Relaxed crystal structures

MgAlON (P4/mmm), relaxed in r2SCAN:
{"group": "P4/mmm", "cell": {"a": 2.872, "c": 4.238}, "sites": [["Al", "1a", 0, 0, 0], ["N", "1c", 0.5, 0.5, 0], ["Mg", "1d", 0.5, 0.5, 0.5], ["O", "1b", 0, 0, 0.5]]}

MgBePN3 (Cc), relaxed in r2SCAN:
{"group": "Cc", "cell": {"a": 9.077, "b": 5.209, "c": 4.653, "beta": 89.91}, "sites": [["Mg", "4a", 0, 0.3229, 0], ["P", "4a", 0.1746, 0.8311, 0.0177], ["Be", "4a", 0.8332, 0.848, 0.0357], ["N", "4a", 0.1963, 0.8716, 0.3776], ["N", "4a", 0.8045, 0.8496, 0.4009], ["N", "4a", 0.0105, 0.278, 0.4589]]}

Mg2BPN4 (I-4), relaxed in r2SCAN:
{"group": "I-4", "cell": {"a": 4.556, "c": 7.03}, "sites": [["Mg", "2a", 0, 0, 0], ["Mg", "2c", 0, 0.5, 0.25], ["B", "2b", 0, 0, 0.5], ["P", "2d", 0, 0.5, 0.75], ["N", "8g", 0.3345, 0.2565, 0.1228]]}

MgBePN3 (Cc), relaxed in r2SCAN:
{"group": "Cc", "cell": {"a": 5.024, "b": 9.256, "c": 4.864, "beta": 101.92}, "sites": [["Mg", "4a", 0, 0.0932, 0], ["P", "4a", 0.0147, 0.4137, 0.0126], ["Be", "4a", -0.0028, 0.7511, -0.0091], ["N", "4a", 0.4163, 0.0707, 0.1566], ["N", "4a", 0.3386, 0.3981, 0.0862], ["N", "4a", 0.3563, 0.7813, 0.125]]}

Mg2BeSi3N6 (P1), relaxed in r2SCAN:
{"group": "P1", "cell": {"a": 5.317, "b": 5.31, "c": 4.791, "alpha": 89.94, "beta": 89.97, "gamma": 119.86}, "sites": [["Mg", "1a", 0, 0.325, 0], ["Mg", "1a", 0.0114, 0.6767, 0.4965], ["Be", "1a", 0.3376, 0.0018, 0.0176], ["Si", "1a", 0.3416, 0.3229, 0.525], ["Si", "1a", 0.6659, 0.6648, 0.0089], ["Si", "1a", 0.6594, 0.9917, 0.5246], ["N", "1a", 0.3938, 0.0522, 0.387], ["N", "1a", 0.3848, 0.3382, 0.8828], ["N", "1a", 0.6105, 0.6608, 0.3808], ["N", "1a", 0.622, 0.9485, 0.8823], ["N", "1a", 0.0026, 0.2753, 0.4401], ["N", "1a", -0.0009, 0.7077, 0.9455]]}

MgSi2CN2 (Cc), relaxed in r2SCAN:
{"group": "Cc", "cell": {"a": 9.271, "b": 5.462, "c": 4.984, "beta": 91.61}, "sites": [["Mg", "4a", 0, 0.334, 0], ["Si", "4a", 0.1658, 0.8359, 0.0043], ["Si", "4a", 0.8279, 0.8398, 0.0052], ["N", "4a", 0.1855, 0.8623, 0.3651], ["C", "4a", 0.805, 0.8527, 0.3676], ["N", "4a", -0.0036, 0.287, 0.4258]]}

MgSi2C2O (R3m), relaxed in r2SCAN:
{"group": "R3m", "cell": {"a": 3.068, "c": 22.539}, "sites": [["O", "3a", 0, 0, 0], ["Mg", "3a", 0, 0, 0.3787], ["C", "3a", 0, 0, 0.7856], ["Si", "3a", 0, 0, 0.148], ["C", "3a", 0, 0, 0.233], ["Si", "3a", 0, 0, 0.9256]]}

Mg2BeSiBPN6 (P1), relaxed in r2SCAN:
{"group": "P1", "cell": {"a": 5.15, "b": 5.178, "c": 4.616, "alpha": 89.66, "beta": 89.97, "gamma": 119.49}, "sites": [["Mg", "1a", 0, 0.323, 0], ["Mg", "1a", 0.0321, 0.688, 0.4934], ["Be", "1a", 0.367, 0.0168, 0.0341], ["Si", "1a", 0.3569, 0.3287, 0.524], ["P", "1a", 0.6783, 0.6851, 0.017], ["B", "1a", 0.6757, 1.0017, 0.5274], ["N", "1a", 0.4317, 0.0614, 0.4007], ["N", "1a", 0.4148, 0.3601, 0.8989], ["N", "1a", 0.6238, 0.6846, 0.3795], ["N", "1a", 0.6284, 0.9446, 0.8692], ["N", "1a", 1.0015, 0.2664, 0.4578], ["N", "1a", 1.0048, 0.7238, 0.9586]]}

Mg2BeSi3N6 (Pna21), relaxed in r2SCAN:
{"group": "Pna2_1", "cell": {"a": 5.166, "b": 18.75, "c": 4.868}, "sites": [["Be", "4a", 0.0879, 0.2122, 0], ["Mg", "4a", 0.0822, 0.5396, 0.9815], ["Mg", "4a", 0.0781, 0.8727, 0.9824], ["Si", "4a", 0.0728, 0.0466, -0.0076], ["Si", "4a", 0.0706, 0.3671, 0.0012], ["Si", "4a", 0.0807, 0.7117, -0.0064], ["N", "4a", 0.1064, 0.2186, 0.3684], ["N", "4a", 0.1016, 0.5566, 0.4033], ["N", "4a", 0.0956, 0.8732, 0.4161], ["N", "4a", 0.0474, 0.0298, 0.3407], ["N", "4a", 0.049, 0.3644, 0.3564], ["N", "4a", 0.077, 0.71, 0.3601]]}

Mg2BeSi3N6 (Cc), relaxed in r2SCAN:
{"group": "Cc", "cell": {"a": 5.307, "b": 9.225, "c": 9.576, "beta": 89.94}, "sites": [["Mg", "4a", 0.325, -0.0021, 0], ["Mg", "4a", 0.6713, 0.0014, 0.2479], ["Be", "4a", 0.833, 0.1664, 0.0092], ["Si", "4a", 0.8321, 0.8304, 0.0043], ["Si", "4a", 0.1522, 0.1697, 0.2625], ["Si", "4a", 0.1618, 0.8286, 0.2625], ["N", "4a", 0.8546, 0.1952, 0.1931], ["N", "4a", 0.8558, 0.8036, 0.1912], ["N", "4a", 0.1392, 0.1917, 0.4415], ["N", "4a", 0.1438, 0.8102, 0.4417], ["N", "4a", 0.2739, 0.0002, 0.2203], ["N", "4a", 0.7084, 0.0029, 0.4731]]}
